Relaxed structures: CH on PbFI

In the stack, the two sheets are strained by up to about 3% to share a cell.

The stack (C30F10H30I10Pb10), relaxed in r2SCAN+rVV10:
90
Lattice="9.2195 0 0 0.173 9.2179 0 0 0 25.7336" pbc="T T F"
I 4.61 0 6.953
I 0.956 1.843 6.953
I 6.523 3.687 6.953
I 2.869 5.531 6.953
I 8.436 7.375 6.953
Pb 7.392 0.922 8.592
Pb 3.74 2.765 8.592
Pb 0.086 4.609 8.593
Pb 5.653 6.452 8.592
Pb 2 8.296 8.592
F 0 0 10.069
F 2.786 0.923 10.056
F 5.565 1.841 10.073
F 8.349 2.768 10.057
F 1.909 3.687 10.073
F 4.696 4.609 10.053
F 7.482 5.53 10.073
F 1.044 6.45 10.056
F 3.827 7.377 10.073
F 6.606 8.295 10.055
Pb 4.61 0 11.534
Pb 0.957 1.844 11.534
Pb 6.523 3.688 11.535
Pb 2.869 5.53 11.535
Pb 8.436 7.373 11.534
I 7.397 0.921 13.159
I 3.738 2.766 13.164
I 9.303 4.612 13.16
I 5.652 6.454 13.164
I 2 8.29 13.159
H 4.204 0.374 16.059
H 6.668 0.986 16.071
H 9.146 1.602 16.061
H 2.39 2.214 16.064
H 4.87 2.829 16.067
H 7.334 3.445 16.059
H 0.589 4.055 16.07
H 3.055 4.675 16.058
H 5.524 5.283 16.065
H 7.994 5.903 16.06
H 1.246 6.517 16.06
H 3.715 7.132 16.06
H 6.188 7.751 16.063
H 8.656 8.362 16.06
H 1.906 8.98 16.071
C 4.206 0.375 17.168
C 6.675 0.988 17.175
C 9.146 1.604 17.169
C 2.396 2.217 17.17
C 4.868 2.832 17.172
C 7.337 3.447 17.167
C 0.588 4.06 17.174
C 3.057 4.676 17.166
C 5.527 5.289 17.171
C 7.997 5.905 17.167
C 1.248 6.519 17.167
C 3.718 7.134 17.167
C 6.188 7.749 17.169
C 8.658 8.363 17.167
C 1.908 8.978 17.175
C 0.31 0.171 17.628
C 2.782 0.786 17.628
C 5.25 1.4 17.63
C 7.721 2.015 17.626
C 0.972 2.628 17.63
C 3.442 3.244 17.625
C 5.913 3.858 17.628
C 8.382 4.473 17.626
C 1.633 5.088 17.626
C 4.102 5.701 17.625
C 6.572 6.316 17.625
C 9.043 6.931 17.623
C 2.293 7.545 17.627
C 4.763 8.16 17.624
C 7.234 8.774 17.628
H 0.307 0.174 18.734
H 2.788 0.789 18.735
H 5.248 1.4 18.737
H 7.726 2.02 18.732
H 0.973 2.626 18.736
H 3.442 3.248 18.731
H 5.918 3.859 18.734
H 8.379 4.475 18.732
H 1.638 5.092 18.733
H 4.102 5.703 18.731
H 6.576 6.319 18.732
H 9.044 6.933 18.729
H 2.296 7.543 18.733
H 4.764 8.163 18.73
H 7.238 8.772 18.735
